Relaxed structures from a DFT study of these cases:
- (cyclopentadienyl)tris(dimethylamido)hafnium adsorbed on a full inhibitor layer of acetylacetone (enol) (bound by Hacac → C5H7O2* + ½ H2; 2.5 per nm²) on bare Ru(0001)
- the reaction [C5H6O2]H* + HfCp(NMe2)3 → [C5H6O2]Hf(C5H5)(NMe2)2* + HNMe2 (HfCp(NMe2)3 = (cyclopentadienyl)tris(dimethylamido)hafnium) at a full inhibitor layer of acetylacetone (enol) (bound by Hacac → C5H7O2* + ½ H2; 2.5 per nm²) on bare Ru(0001)
- the reaction HfCp(NMe2)3 → C11H22HfN3* + H* (by C-H scission; HfCp(NMe2)3 = (cyclopentadienyl)tris(dimethylamido)hafnium) at a full inhibitor layer of acetylacetone (enol) (bound by Hacac → C5H7O2* + ½ H2; 2.5 per nm²) on bare Ru(0001)
- the reaction HfCp(NMe2)3 → Hf(C5H5)(NMe2)2* + NMe2* (HfCp(NMe2)3 = (cyclopentadienyl)tris(dimethylamido)hafnium) at a full inhibitor layer of acetylacetone (enol) (bound by Hacac → C5H7O2* + ½ H2; 2.5 per nm²) on bare Ru(0001)
- (cyclopentadienyl)tris(dimethylamido)hafnium adsorbed on a full inhibitor layer of acetylacetone (enol) (bound by Hacac → C5H7O2* + ½ H2; 2.5 per nm²), less one molecule per cell, on bare Ru(0001)
- the reaction [C5H6O2]H* + HfCp(NMe2)3 → [C5H6O2]Hf(C5H5)(NMe2)2* + HNMe2 (HfCp(NMe2)3 = (cyclopentadienyl)tris(dimethylamido)hafnium) at a full inhibitor layer of acetylacetone (enol) (bound by Hacac → C5H7O2* + ½ H2; 2.5 per nm²), less one molecule per cell, on bare Ru(0001)
- the reaction HfCp(NMe2)3 → C11H22HfN3* + H* (by C-H scission; HfCp(NMe2)3 = (cyclopentadienyl)tris(dimethylamido)hafnium) at a full inhibitor layer of acetylacetone (enol) (bound by Hacac → C5H7O2* + ½ H2; 2.5 per nm²), less one molecule per cell, on bare Ru(0001)
- the reaction HfCp(NMe2)3 → Hf(C5H5)(NMe2)2* + NMe2* (HfCp(NMe2)3 = (cyclopentadienyl)tris(dimethylamido)hafnium) at a full inhibitor layer of acetylacetone (enol) (bound by Hacac → C5H7O2* + ½ H2; 2.5 per nm²), less one molecule per cell, on bare Ru(0001)

They can include metastable forms and reference structures, such as a clean host or a free molecule. Learned potentials proposed many of the starting structures, and made any amorphous part.

A slab (C15H21O6Ru100), relaxed in r2SCAN+rVV10 with the first 50 atoms held:
142
Lattice="13.485 0 0 -6.7425 11.6784 0 0 0 25" pbc="T T F"
Ru 0 1.557 6
Ru 2.697 1.557 6
Ru 5.394 1.557 6
Ru 8.091 1.557 6
Ru 10.788 1.557 6
Ru -1.349 3.893 6
Ru 1.348 3.893 6
Ru 4.045 3.893 6
Ru 6.742 3.893 6
Ru 9.439 3.893 6
Ru -2.697 6.229 6
Ru 0 6.229 6
Ru 2.697 6.229 6
Ru 5.394 6.229 6
Ru 8.091 6.229 6
Ru -4.046 8.564 6
Ru -1.349 8.564 6
Ru 1.348 8.564 6
Ru 4.045 8.564 6
Ru 6.742 8.564 6
Ru -5.394 10.9 6
Ru -2.697 10.9 6
Ru 0 10.9 6
Ru 2.697 10.9 6
Ru 5.394 10.9 6
Ru 1.348 0.779 8.126
Ru 4.045 0.779 8.126
Ru 6.742 0.779 8.126
Ru 9.439 0.779 8.126
Ru 12.136 0.779 8.126
Ru 0 3.114 8.126
Ru 2.697 3.114 8.126
Ru 5.394 3.114 8.126
Ru 8.091 3.114 8.126
Ru 10.788 3.114 8.126
Ru -1.349 5.45 8.126
Ru 1.348 5.45 8.126
Ru 4.045 5.45 8.126
Ru 6.742 5.45 8.126
Ru 9.439 5.45 8.126
Ru -2.697 7.786 8.126
Ru 0 7.786 8.126
Ru 2.697 7.786 8.126
Ru 5.394 7.786 8.126
Ru 8.091 7.786 8.126
Ru -4.046 10.121 8.126
Ru -1.349 10.121 8.126
Ru 1.348 10.121 8.126
Ru 4.045 10.121 8.126
Ru 6.742 10.121 8.126
Ru 5.391 1.562 10.249
Ru -1.345 3.892 10.247
Ru 1.354 3.896 10.241
Ru 4.043 3.897 10.244
Ru 2.706 6.22 10.246
Ru 5.396 6.225 10.239
Ru -1.354 8.568 10.247
Ru 1.351 8.573 10.247
Ru -2.706 10.904 10.249
Ru 0.012 10.913 10.242
Ru 2.713 10.904 10.226
Ru 0.003 1.555 10.255
Ru 2.693 1.554 10.251
Ru 8.099 1.551 10.262
Ru 10.786 1.553 10.252
Ru 6.749 3.895 10.251
Ru 9.439 3.898 10.256
Ru -2.71 6.23 10.25
Ru 0.008 6.218 10.258
Ru 8.09 6.242 10.264
Ru -4.053 8.56 10.259
Ru 4.044 8.558 10.274
Ru 6.744 8.567 10.278
Ru -5.4 10.899 10.251
Ru 5.383 10.905 10.258
Ru 1.336 0.803 12.293
Ru 4.015 0.813 12.281
Ru 6.69 0.781 12.294
Ru 12.169 0.771 12.293
Ru 0.015 3.083 12.286
Ru 2.703 3.068 12.283
Ru 5.373 3.095 12.267
Ru 8.089 3.11 12.321
Ru 10.839 3.105 12.278
Ru -1.333 5.433 12.271
Ru 6.746 5.425 12.28
Ru 9.477 5.423 12.349
Ru -2.655 7.781 12.295
Ru -0.011 7.788 12.252
Ru 2.673 7.806 12.303
Ru 5.378 7.773 12.329
Ru -1.354 10.139 12.261
Ru 1.305 10.101 12.315
Ru 4.071 10.13 12.291
Ru -4.034 10.155 12.315
Ru 6.695 10.155 12.302
Ru 4.087 5.375 12.432
Ru 1.3 5.455 12.362
Ru 8.065 7.83 12.428
Ru 9.496 0.803 12.462
O 6.765 0.654 14.398
C 4.805 5.808 14.433
C 2.315 6.239 14.446
O 2.569 7.551 14.401
O -2.751 7.719 14.409
C 0.767 10.065 14.442
C 1.031 11.467 14.44
C 9.396 1.717 14.46
O 8.301 2.624 14.507
H 6.867 5.082 14.542
C 3.456 5.345 14.519
C 9.799 5.533 14.511
C 0.982 5.756 14.539
C -3.84 6.952 14.461
O 5.046 7.208 14.526
C 8.212 9.009 14.478
O -4.114 9.794 14.48
C 9.118 0.319 14.56
H 7.496 2.007 14.583
H 11.019 3.161 14.636
H 4.107 7.593 14.598
C 8.355 7.599 14.578
H -3.357 9.11 14.556
H -0.266 9.81 14.695
H 6.836 10.678 14.657
H -2.689 5.235 14.828
H 0.231 6.495 14.813
H 3.282 4.347 14.907
H 1.504 9.403 14.886
H 0.836 4.775 14.979
H 9.005 4.959 14.98
H 7.536 7.047 15.019
H 3.134 11.346 14.981
C 10.601 2.282 15.147
H 5.634 3.952 15.093
C 5.901 5.01 15.073
C 7.079 9.722 15.145
H 11.393 1.535 15.196
H 6.192 9.095 15.185
H 6.073 5.362 16.098
H 10.326 2.603 16.16
H 7.398 9.974 16.165

A slab (C26H44HfN3O6Ru100), relaxed in r2SCAN+rVV10 with the first 50 atoms held:
180
Lattice="13.485 0 0 -6.7425 11.6784 0 0 0 27.5" pbc="T T F"
Ru 0 1.557 6
Ru 2.697 1.557 6
Ru 5.394 1.557 6
Ru 8.091 1.557 6
Ru 10.788 1.557 6
Ru -1.349 3.893 6
Ru 1.348 3.893 6
Ru 4.045 3.893 6
Ru 6.742 3.893 6
Ru 9.439 3.893 6
Ru -2.697 6.229 6
Ru 0 6.229 6
Ru 2.697 6.229 6
Ru 5.394 6.229 6
Ru 8.091 6.229 6
Ru -4.046 8.564 6
Ru -1.349 8.564 6
Ru 1.348 8.564 6
Ru 4.045 8.564 6
Ru 6.742 8.564 6
Ru -5.394 10.9 6
Ru -2.697 10.9 6
Ru 0 10.9 6
Ru 2.697 10.9 6
Ru 5.394 10.9 6
Ru 1.348 0.779 8.126
Ru 4.045 0.779 8.126
Ru 6.742 0.779 8.126
Ru 9.439 0.779 8.126
Ru 12.136 0.779 8.126
Ru 0 3.114 8.126
Ru 2.697 3.114 8.126
Ru 5.394 3.114 8.126
Ru 8.091 3.114 8.126
Ru 10.788 3.114 8.126
Ru -1.349 5.45 8.126
Ru 1.348 5.45 8.126
Ru 4.045 5.45 8.126
Ru 6.742 5.45 8.126
Ru 9.439 5.45 8.126
Ru -2.697 7.786 8.126
Ru 0 7.786 8.126
Ru 2.697 7.786 8.126
Ru 5.394 7.786 8.126
Ru 8.091 7.786 8.126
Ru -4.046 10.121 8.126
Ru -1.349 10.121 8.126
Ru 1.348 10.121 8.126
Ru 4.045 10.121 8.126
Ru 6.742 10.121 8.126
Ru 5.393 1.563 10.248
Ru -1.346 3.894 10.25
Ru 1.355 3.896 10.243
Ru 4.042 3.894 10.243
Ru 6.744 3.89 10.249
Ru 2.707 6.221 10.248
Ru 5.392 6.224 10.239
Ru 1.351 8.571 10.247
Ru -2.711 10.899 10.246
Ru 0.007 10.916 10.239
Ru 2.715 10.908 10.225
Ru 0 1.556 10.251
Ru 2.689 1.558 10.253
Ru 8.098 1.551 10.264
Ru 10.785 1.554 10.253
Ru 9.44 3.898 10.257
Ru -2.707 6.233 10.257
Ru 0.005 6.22 10.26
Ru 8.092 6.235 10.264
Ru -4.048 8.563 10.256
Ru -1.354 8.568 10.251
Ru 4.045 8.557 10.276
Ru 6.741 8.563 10.275
Ru -5.392 10.894 10.251
Ru 5.384 10.907 10.255
Ru 1.334 0.778 12.3
Ru 4.009 0.796 12.294
Ru 6.688 0.777 12.304
Ru 12.176 0.77 12.299
Ru 0.012 3.087 12.288
Ru 2.697 3.073 12.283
Ru 5.376 3.096 12.268
Ru 8.087 3.113 12.32
Ru 10.84 3.109 12.282
Ru -1.338 5.433 12.275
Ru 6.742 5.418 12.273
Ru 9.46 5.442 12.348
Ru -2.674 7.812 12.326
Ru -0.015 7.793 12.254
Ru 2.672 7.804 12.308
Ru 5.384 7.774 12.326
Ru -1.377 10.14 12.26
Ru 1.317 10.103 12.303
Ru 4.074 10.132 12.29
Ru -4.048 10.166 12.291
Ru 6.718 10.156 12.301
Ru 4.086 5.371 12.444
Ru 1.296 5.453 12.366
Ru 8.093 7.826 12.354
Ru 9.501 0.809 12.468
O 6.804 0.631 14.417
C 4.806 5.806 14.439
O 2.556 7.534 14.411
O -2.768 7.782 14.42
C 0.871 10.063 14.429
C 1.098 11.472 14.439
C 9.415 1.757 14.454
O 8.301 2.642 14.513
C 3.46 5.333 14.53
C 0.984 5.726 14.55
C 9.664 5.661 14.506
C 2.313 6.22 14.455
C -3.891 7.103 14.477
O 5.045 7.207 14.539
H 6.202 9.524 14.462
H 4.08 0.135 14.637
C 9.169 0.354 14.571
H 7.509 2.011 14.581
H 10.991 3.255 14.623
H 6.872 5.104 14.554
H 4.107 7.591 14.602
C 8.321 7.81 14.589
H 7.436 7.194 14.729
H -0.159 9.779 14.654
H -2.838 5.321 14.83
H 0.222 6.455 14.818
H 3.294 4.333 14.921
H 1.618 9.417 14.879
H 0.848 4.738 14.98
H 8.85 5.132 14.994
H 3.203 11.397 14.986
C 10.61 2.357 15.134
H 5.651 3.953 15.092
C 5.905 5.016 15.08
H 1.597 0.974 15.2
H 11.428 1.636 15.172
C 8.184 9.088 15.229
C 6.809 9.672 15.37
C 3.777 0.693 15.521
H 6.868 10.73 15.609
C 2.466 1.113 15.831
O -4.33 9.699 15.763
H -2.192 9.154 15.945
H 6.068 5.363 16.109
H 10.332 2.667 16.15
H 6.261 9.149 16.16
H 5.688 0.884 16.629
C 4.623 1.056 16.596
H -0.08 8.565 16.84
H -0.27 10.324 16.92
N -2.087 9.243 16.961
C 2.501 1.729 17.105
H -3.578 7.756 17.144
H -1.927 7.131 17.151
C -0.659 9.377 17.291
C -2.566 7.951 17.495
Hf -3.678 10.985 17.468
C 3.835 1.699 17.576
H 1.664 2.163 17.63
H -0.012 0.833 17.75
H 5.83 10.993 17.803
H 7.063 8.87 18.047
N -5.583 10.826 18.158
C 6.662 11.551 18.259
H -0.54 9.338 18.372
H 4.181 2.086 18.522
H -2.548 7.992 18.586
H -4.759 8.943 18.653
C 7.76 9.47 18.65
H -0.907 11.58 18.764
H 13.128 0.059 19.308
N -2.834 10.965 19.383
H 7.406 9.441 19.691
C -1.486 11.409 19.67
H 5.25 0.677 20.239
H -0.931 10.683 20.286
H -4.599 10.656 20.494
C -3.545 10.873 20.642
H 3.262 0.143 21.201
H -3.121 10.096 21.298

A slab (C24H37HfN2O6Ru100), relaxed in r2SCAN+rVV10 with the first 50 atoms held:
170
Lattice="13.485 0 0 -6.7425 11.6784 0 0 0 27.5" pbc="T T F"
Ru 0 1.557 6
Ru 2.697 1.557 6
Ru 5.394 1.557 6
Ru 8.091 1.557 6
Ru 10.788 1.557 6
Ru -1.349 3.893 6
Ru 1.348 3.893 6
Ru 4.045 3.893 6
Ru 6.742 3.893 6
Ru 9.439 3.893 6
Ru -2.697 6.229 6
Ru 0 6.229 6
Ru 2.697 6.229 6
Ru 5.394 6.229 6
Ru 8.091 6.229 6
Ru -4.046 8.564 6
Ru -1.349 8.564 6
Ru 1.348 8.564 6
Ru 4.045 8.564 6
Ru 6.742 8.564 6
Ru -5.394 10.9 6
Ru -2.697 10.9 6
Ru 0 10.9 6
Ru 2.697 10.9 6
Ru 5.394 10.9 6
Ru 1.348 0.779 8.126
Ru 4.045 0.779 8.126
Ru 6.742 0.779 8.126
Ru 9.439 0.779 8.126
Ru 12.136 0.779 8.126
Ru 0 3.114 8.126
Ru 2.697 3.114 8.126
Ru 5.394 3.114 8.126
Ru 8.091 3.114 8.126
Ru 10.788 3.114 8.126
Ru -1.349 5.45 8.126
Ru 1.348 5.45 8.126
Ru 4.045 5.45 8.126
Ru 6.742 5.45 8.126
Ru 9.439 5.45 8.126
Ru -2.697 7.786 8.126
Ru 0 7.786 8.126
Ru 2.697 7.786 8.126
Ru 5.394 7.786 8.126
Ru 8.091 7.786 8.126
Ru -4.046 10.121 8.126
Ru -1.349 10.121 8.126
Ru 1.348 10.121 8.126
Ru 4.045 10.121 8.126
Ru 6.742 10.121 8.126
Ru 2.69 1.553 10.248
Ru 5.393 1.56 10.249
Ru -1.346 3.896 10.247
Ru 1.354 3.897 10.24
Ru 4.044 3.895 10.238
Ru 6.747 3.893 10.248
Ru -2.707 6.231 10.249
Ru 2.707 6.22 10.245
Ru 5.392 6.225 10.238
Ru -1.355 8.57 10.247
Ru 1.352 8.572 10.245
Ru 0.009 10.913 10.244
Ru 2.716 10.906 10.225
Ru 0.003 1.552 10.251
Ru 8.097 1.55 10.261
Ru 10.787 1.553 10.252
Ru 9.439 3.896 10.253
Ru 0.007 6.219 10.256
Ru 8.091 6.242 10.264
Ru -4.05 8.569 10.262
Ru 4.044 8.557 10.272
Ru 6.739 8.568 10.28
Ru -5.391 10.895 10.264
Ru -2.706 10.898 10.257
Ru 5.384 10.904 10.259
Ru 1.334 0.81 12.289
Ru 4.019 0.804 12.279
Ru 6.691 0.781 12.303
Ru 12.168 0.777 12.291
Ru 0.015 3.082 12.286
Ru 2.701 3.077 12.273
Ru 5.378 3.1 12.263
Ru 8.087 3.112 12.318
Ru 10.84 3.108 12.277
Ru -1.336 5.434 12.271
Ru 6.74 5.422 12.273
Ru 9.46 5.419 12.345
Ru -2.662 7.78 12.3
Ru -0.012 7.792 12.251
Ru 2.669 7.804 12.304
Ru 5.368 7.766 12.328
Ru -1.353 10.135 12.269
Ru 1.314 10.104 12.305
Ru 4.064 10.129 12.288
Ru 6.694 10.155 12.325
Ru 4.087 5.368 12.442
Ru 1.296 5.452 12.362
Ru 8.077 7.807 12.375
Ru -4.02 10.158 12.363
Ru 9.5 0.807 12.465
O -2.753 7.635 14.349
O 6.8 0.664 14.421
C 4.786 5.804 14.441
C 2.292 6.216 14.447
C -3.884 6.96 14.416
O 2.537 7.531 14.405
C 0.839 10.089 14.427
H 6.64 10.616 14.398
C 1.083 11.493 14.442
C 9.424 1.755 14.453
O 8.317 2.647 14.509
C 3.44 5.33 14.524
C 9.667 5.531 14.514
C 0.964 5.721 14.542
O 5.016 7.207 14.534
C 8.341 7.672 14.529
C 8.221 9.088 14.501
C 9.161 0.356 14.568
H 4.383 1.379 14.585
H 7.521 2.018 14.583
H 11.059 3.197 14.604
H 6.849 5.099 14.561
H 4.072 7.584 14.596
O -4.167 9.902 14.562
H -0.187 9.83 14.696
H 0.203 6.45 14.812
H 3.272 4.332 14.919
H -2.844 5.191 14.857
H 7.492 7.133 14.93
H 1.591 9.439 14.863
H 1.727 1.139 14.97
H 0.829 4.735 14.975
H 8.838 5.011 14.984
C 6.969 9.735 15.005
H 3.183 11.387 14.986
C 10.629 2.334 15.132
H 5.628 3.961 15.123
C 5.886 5.022 15.092
H 6.151 9.027 15.094
H 11.416 1.582 15.202
C 3.878 1.216 15.534
C 2.486 1.109 15.745
H -1.525 7.952 15.903
H 7.19 10.173 15.988
H 10.348 2.681 16.135
H 6.051 5.386 16.115
Hf -3.226 10.553 16.322
H 0.099 8.416 16.403
C -0.959 8.434 16.699
C 4.526 1.103 16.785
H -3.506 7.961 16.751
H 5.594 1.149 16.924
N -1.401 9.807 16.935
C 2.274 0.904 17.122
H 0.517 10.616 17.343
H 8.393 7.635 17.43
H 1.31 0.78 17.589
H -1.043 7.829 17.614
C -4.167 8.207 17.591
N -4.435 9.635 17.667
C 3.536 0.901 17.774
C -0.44 10.408 17.848
H -0.802 11.331 18.291
H -3.682 7.836 18.504
H 7.174 9.484 18.619
H -0.221 9.718 18.675
H 3.703 0.757 18.832
C -5.309 9.909 18.78
H -5.419 10.977 18.951
H -4.918 9.462 19.706
